Relaxed structures from a DFT study of these cases:
- bulk tetragonal (P4mm) BaTiO3; stress-free
- bulk CsCl-type CoAl; stress-free
- a shorted capacitor of tetragonal (P4mm) BaTiO3 (001) between Co-ended CoAl(001) electrodes; 17 cation planes thick, ending in TiO2, CsCl-type CoAl strained to fit the film, abrupt single-domain model

They can include metastable forms, forms that only their symmetry keeps from distorting, and reference structures, such as a clean host or a free molecule. Many lattices were held, and may come from another functional. Learned potentials proposed many of the starting structures, and made any amorphous part.

A periodic stack of film and electrode (6 Al, 8 Ba, 8 Co, 26 O and 9 Ti atoms), relaxed in r2SCAN+rVV10 with its third lattice vector free:
57
Lattice="3.9652 0 0 0 3.9652 0 0 0 44.317" pbc="T T T"
Ba 0 0 -0.003
O 1.983 0 1.967
O 0 1.983 1.967
Ti 1.983 1.983 2.084
O 1.983 1.983 3.946
Ba 0 0 4.043
O 1.983 0 6.013
O 0 1.983 6.013
Ti 1.983 1.983 6.129
O 1.983 1.983 7.989
Ba 0 0 8.085
O 1.983 0 10.056
O 0 1.983 10.056
Ti 1.983 1.983 10.171
O 1.983 1.983 12.032
Ba 0 0 12.128
O 1.983 0 14.099
O 0 1.983 14.099
Ti 1.983 1.983 14.214
O 1.983 1.983 16.075
Ba 0 0 16.171
O 1.983 0 18.143
O 0 1.983 18.143
Ti 1.983 1.983 18.259
O 1.983 1.983 20.119
Ba 0 0 20.216
O 1.983 0 22.186
O 0 1.983 22.186
Ti 1.983 1.983 22.302
O 1.983 1.983 24.164
Ba 0 0 24.26
O 1.983 0 26.226
O 0 1.983 26.226
Ti 1.983 1.983 26.335
O 1.983 1.983 28.208
Ba 0 0 28.303
O 1.983 0 30.2
O 0 1.983 30.2
Ti 1.983 1.983 30.298
Co 1.983 0 32.076
Co 0 1.983 32.076
Al 0 0 33.381
Al 1.983 1.983 33.395
Co 1.983 0 34.827
Co 0 1.983 34.827
Al 0 0 36.232
Al 1.983 1.983 36.233
Co 1.983 0 37.638
Co 0 1.983 37.638
Al 0 0 39.081
Al 1.983 1.983 39.079
Co 1.983 0 40.4
Co 0 1.983 40.4
O 1.983 0 42.27
O 0 1.983 42.27
Ti 1.983 1.983 42.359
O 1.983 1.983 44.23
